Relaxed crystal structures

NaFeO2 (R-3m), relaxed in PBE0:
{"group": "R-3m", "cell": {"a": 3.018, "c": 16.093}, "sites": [["Na", "3a", 0, 0, 0], ["Fe", "3b", 0, 0, 0.5], ["O", "6c", 0, 0, 0.2338]]}

Li2Fe2O3 (C2), relaxed in r2SCAN+U+rVV10:
{"group": "C2", "cell": {"a": 5.498, "b": 3.062, "c": 7.808, "beta": 101.5}, "sites": [["Li", "4c", 0.1369, 0, 0.4097], ["Fe", "4c", 0.1137, 0.4692, 0.8396], ["O", "2a", 0, 0.9194, 0], ["O", "4c", 0.2135, 0.0077, 0.6728]]}

Na4Fe5O10 (P-1), relaxed in r2SCAN+U+rVV10:
{"group": "P-1", "cell": {"a": 3.018, "b": 6.373, "c": 10.958, "alpha": 92.46, "beta": 97.28, "gamma": 90.19}, "sites": [["Na", "2i", 0.2016, 0.1088, 0.3949], ["Na", "2i", 0.3992, 0.669, 0.8228], ["Fe", "1a", 0, 0, 0], ["Fe", "2i", 0.203, 0.6062, 0.402], ["Fe", "2i", 0.3851, 0.1978, 0.7993], ["O", "2i", 0.099, 0.0283, 0.1773], ["O", "2i", 0.1222, 0.6026, 0.2164], ["O", "2i", 0.2924, 0.6089, 0.5893], ["O", "2i", 0.301, 0.1748, 0.612], ["O", "2i", 0.4321, 0.1973, 0.9833]]}

Na7Fe9O18 (P-1), relaxed in r2SCAN+U+rVV10:
{"group": "P-1", "cell": {"a": 3.023, "b": 6.356, "c": 19.554, "alpha": 89.04, "beta": 93.16, "gamma": 90.04}, "sites": [["Na", "2i", 0.3772, 0.2142, 0.1484], ["Na", "2i", 0.9187, 0.9702, 0.2724], ["Na", "2i", 0.46, 0.7342, 0.3875], ["Na", "1g", 0, 0.5, 0.5], ["Fe", "2i", 0.822, 0.8803, 0.0533], ["Fe", "2i", 0.382, 0.6787, 0.1659], ["Fe", "2i", 0.9213, 0.462, 0.2778], ["Fe", "2i", 0.4604, 0.231, 0.3884], ["Fe", "1b", 0, 0, 0.5], ["O", "2i", 0.2304, 0.0973, 0.0425], ["O", "2i", 0.3768, 0.6955, 0.0632], ["O", "2i", 0.8683, 0.9076, 0.1511], ["O", "2i", 0.8855, 0.4776, 0.1746], ["O", "2i", 0.423, 0.2483, 0.2832], ["O", "2i", 0.4176, 0.6858, 0.2693], ["O", "2i", 0.9625, 0.0155, 0.3948], ["O", "2i", 0.9581, 0.4499, 0.3817], ["O", "2i", 0.4977, 0.2169, 0.4932]]}

Na2Fe3O6 (P-1), relaxed in r2SCAN+U+rVV10:
{"group": "P-1", "cell": {"a": 3.006, "b": 6.361, "c": 7.108, "alpha": 70.25, "beta": 101.51, "gamma": 90.39}, "sites": [["Na", "2i", 0.6567, 0.1937, 0.3038], ["Fe", "1a", 0, 0, 0], ["Fe", "2i", 0.6729, 0.659, 0.3288], ["O", "2i", 0.43, 0.2095, 0.9758], ["O", "2i", 0.1536, 0.899, 0.294], ["O", "2i", 0.1869, 0.4419, 0.3631]]}

Na7Fe9O18 (P-1), relaxed in r2SCAN+U+rVV10:
{"group": "P-1", "cell": {"a": 3.028, "b": 7.862, "c": 15.959, "alpha": 88.74, "beta": 89.66, "gamma": 100.23}, "sites": [["Na", "1a", 0, 0, 0], ["Na", "2i", 0.2208, 0.4507, 0.332], ["Na", "2i", 0.5605, 0.1227, 0.3325], ["Na", "2i", 0.9136, 0.7859, 0.3346], ["Fe", "2i", 0.1047, 0.2351, 0.1578], ["Fe", "2i", 0.459, 0.902, 0.171], ["Fe", "2i", 0.7659, 0.5688, 0.1632], ["Fe", "1b", 0, 0, 0.5], ["Fe", "2i", 0.6679, 0.3338, 0.4999], ["O", "2i", 0.5522, 0.1197, 0.1006], ["O", "2i", 0.9048, 0.7873, 0.1108], ["O", "2i", 0.1734, 0.4722, 0.1058], ["O", "2i", 0.6612, 0.3545, 0.2291], ["O", "2i", 0.0077, 0.0167, 0.2373], ["O", "2i", 0.39, 0.673, 0.2371], ["O", "2i", 0.1146, 0.226, 0.4319], ["O", "2i", 0.7795, 0.5584, 0.432], ["O", "2i", 0.4495, 0.8921, 0.4324]]}

Na5Fe6O12 (P-1), relaxed in r2SCAN+U+rVV10:
{"group": "P-1", "cell": {"a": 3.007, "b": 5.199, "c": 16.045, "alpha": 89.47, "beta": 89.73, "gamma": 89.32}, "sites": [["Na", "1a", 0, 0, 0], ["Na", "2i", 0.0021, 0.6699, 0.3337], ["Na", "2i", 0.4923, 0.827, 0.6665], ["Fe", "1b", 0, 0, 0.5], ["Fe", "1h", 0.5, 0.5, 0.5], ["Fe", "2i", 0.0022, 0.6553, 0.8376], ["Fe", "2i", 0.4965, 0.8405, 0.1691], ["O", "2i", 0.0018, 0.3353, 0.4319], ["O", "2i", 0.0174, 0.3148, 0.8928], ["O", "2i", 0.018, 0.0069, 0.2368], ["O", "2i", 0.4988, 0.1648, 0.5681], ["O", "2i", 0.4993, 0.4913, 0.7655], ["O", "2i", 0.4996, 0.8386, 0.8959]]}

Na3Fe4O8 (P-1), relaxed in r2SCAN+U+rVV10:
{"group": "P-1", "cell": {"a": 6.043, "b": 5.143, "c": 10.911, "alpha": 79.9, "beta": 89.41, "gamma": 88.77}, "sites": [["Na", "1a", 0, 0, 0], ["Na", "1d", 0.5, 0, 0], ["Na", "1g", 0, 0.5, 0.5], ["Na", "1h", 0.5, 0.5, 0.5], ["Na", "2i", 0.2474, 0.0034, 0.4992], ["Fe", "2i", -0.0085, 0.2651, 0.2376], ["Fe", "2i", 0.5031, 0.2519, 0.2493], ["Fe", "2i", 0.2446, 0.7514, 0.2541], ["Fe", "2i", 0.7463, 0.7514, 0.2527], ["O", "2i", -0.0055, 0.6274, 0.1564], ["O", "2i", 0.4829, 0.6331, 0.1639], ["O", "2i", 0.0123, 0.8819, 0.3519], ["O", "2i", 0.5054, 0.8925, 0.359], ["O", "2i", 0.25, 0.0972, 0.1598], ["O", "2i", 0.7478, 0.1182, 0.1536], ["O", "2i", 0.2475, 0.402, 0.3495], ["O", "2i", 0.7507, 0.3806, 0.3533]]}

NaFeO2 (Pmmn), relaxed in r2SCAN+U+rVV10:
{"group": "Pmmn", "origin": 2, "cell": {"a": 4.33, "b": 2.979, "c": 6.487}, "sites": [["Na", "2a", 0.25, 0.25, 0.1126], ["Fe", "2a", 0.25, 0.25, 0.6289], ["O", "2b", 0.25, 0.75, 0.4064], ["O", "2b", 0.25, 0.75, 0.8247]]}

Na2Li3Fe5O10 (P21/m), relaxed in r2SCAN+U+rVV10:
{"group": "P2_1/m", "cell": {"a": 20.576, "b": 2.979, "c": 6.269, "beta": 89.86}, "sites": [["Na", "2e", 0.054, 0.25, 0.1151], ["Na", "2e", 0.1571, 0.75, 0.8911], ["Li", "2e", 0.2587, 0.25, 0.1079], ["Li", "2e", 0.3562, 0.75, 0.9091], ["Li", "2e", 0.452, 0.25, 0.0982], ["Fe", "2e", 0.0528, 0.25, 0.6314], ["Fe", "2e", 0.16, 0.75, 0.3689], ["Fe", "2e", 0.2603, 0.25, 0.649], ["Fe", "2e", 0.3557, 0.75, 0.3538], ["Fe", "2e", 0.452, 0.25, 0.6489], ["O", "2e", 0.0536, 0.75, 0.4021], ["O", "2e", 0.0521, 0.75, 0.8298], ["O", "2e", 0.1577, 0.25, 0.6026], ["O", "2e", 0.1627, 0.25, 0.1692], ["O", "2e", 0.2585, 0.75, 0.4082], ["O", "2e", 0.2633, 0.75, 0.8519], ["O", "2e", 0.3562, 0.25, 0.5955], ["O", "2e", 0.3555, 0.25, 0.1489], ["O", "2e", 0.4521, 0.75, 0.4019], ["O", "2e", 0.4518, 0.75, 0.8543]]}

Na2Mg3Fe5O10 (P-1), relaxed in r2SCAN+U+rVV10:
{"group": "P-1", "cell": {"a": 3.005, "b": 6.178, "c": 21.462, "alpha": 89.22, "beta": 89.85, "gamma": 89.98}, "sites": [["Na", "2i", 0.2408, 0.3801, 0.1529], ["Na", "2i", 0.2526, 0.3872, 0.9473], ["Mg", "2i", 0.2461, 0.3827, 0.3539], ["Mg", "2i", 0.2522, 0.3726, 0.7462], ["Mg", "2i", 0.2516, 0.3748, 0.5484], ["Fe", "2i", 0.2441, 0.8735, 0.1516], ["Fe", "2i", 0.2435, 0.8805, 0.3525], ["Fe", "2i", 0.2517, 0.8667, 0.9504], ["Fe", "2i", 0.2537, 0.8709, 0.5482], ["Fe", "2i", 0.2638, 0.8629, 0.7477], ["O", "2i", 0.2226, 0.8814, 0.2496], ["O", "2i", 0.2341, 0.3703, 0.6486], ["O", "2i", 0.2473, 0.8617, 0.453], ["O", "2i", 0.2468, 0.8977, 0.051], ["O", "2i", 0.2483, 0.3312, 0.0499], ["O", "2i", 0.2486, 0.3922, 0.4498], ["O", "2i", 0.2581, 0.3373, 0.842], ["O", "2i", 0.2579, 0.9031, 0.852], ["O", "2i", 0.2661, 0.3855, 0.2585], ["O", "2i", 0.2742, 0.8649, 0.645]]}

Na2Li3Fe5O10 (Pmmn), relaxed in r2SCAN+U+rVV10:
{"group": "Pmmn", "origin": 2, "cell": {"a": 20.527, "b": 2.982, "c": 6.277}, "sites": [["Na", "4f", 0.0504, 0.25, 0.11], ["Li", "4f", 0.1528, 0.75, 0.8912], ["Li", "2a", 0.25, 0.25, 0.085], ["Fe", "4f", 0.054, 0.25, 0.6314], ["Fe", "4f", 0.1542, 0.75, 0.3496], ["Fe", "2a", 0.25, 0.25, 0.6424], ["O", "4f", 0.0511, 0.75, 0.3964], ["O", "4f", 0.0573, 0.75, 0.8313], ["O", "4f", 0.1523, 0.25, 0.5895], ["O", "4f", 0.1572, 0.25, 0.1468], ["O", "2b", 0.25, 0.75, 0.4049], ["O", "2b", 0.25, 0.75, 0.8469]]}

Na2Li3Fe5O10 (R-3m), relaxed in r2SCAN+U+rVV10:
{"group": "R-3m", "cell": {"a": 2.977, "c": 75.291}, "sites": [["Li", "3a", 0, 0, 0], ["Li", "6c", 0, 0, 0.397], ["Na", "6c", 0, 0, 0.7977], ["Fe", "3b", 0, 0, 0.5], ["Fe", "6c", 0, 0, 0.6985], ["Fe", "6c", 0, 0, 0.0954], ["O", "6c", 0, 0, 0.3505], ["O", "6c", 0, 0, 0.0465], ["O", "6c", 0, 0, 0.7474], ["O", "6c", 0, 0, 0.4434], ["O", "6c", 0, 0, 0.152]]}

Na2Li3Fe5O10 (Pna21), relaxed in r2SCAN+U+rVV10:
{"group": "Pna2_1", "cell": {"a": 5.566, "b": 33.082, "c": 5.157}, "sites": [["Li", "4a", 0.4168, 0.0235, 0.4902], ["Li", "4a", 0.421, 0.226, 0.4999], ["Na", "4a", 0.4252, 0.4243, 0.4835], ["Li", "4a", 0.4117, 0.6244, 0.497], ["Na", "4a", 0.4189, 0.8255, 0.4846], ["Fe", "4a", 0.0839, 0.0256, -0.0034], ["Fe", "4a", 0.0875, 0.225, 0.0009], ["Fe", "4a", 0.071, 0.4281, -0.0029], ["Fe", "4a", 0.0816, 0.6252, -0.0027], ["Fe", "4a", 0.0661, 0.8228, 0.002], ["O", "4a", 0.0895, 0.0172, 0.3549], ["O", "4a", 0.0778, 0.2242, 0.3657], ["O", "4a", 0.0342, 0.4234, 0.3575], ["O", "4a", 0.0871, 0.6165, 0.3549], ["O", "4a", 0.0278, 0.8236, 0.363], ["O", "4a", 0.4037, 0.0259, 0.8785], ["O", "4a", 0.3985, 0.2325, 0.8798], ["O", "4a", 0.4043, 0.4269, 0.9333], ["O", "4a", 0.3917, 0.6334, 0.8721], ["O", "4a", 0.3972, 0.8277, 0.9346]]}
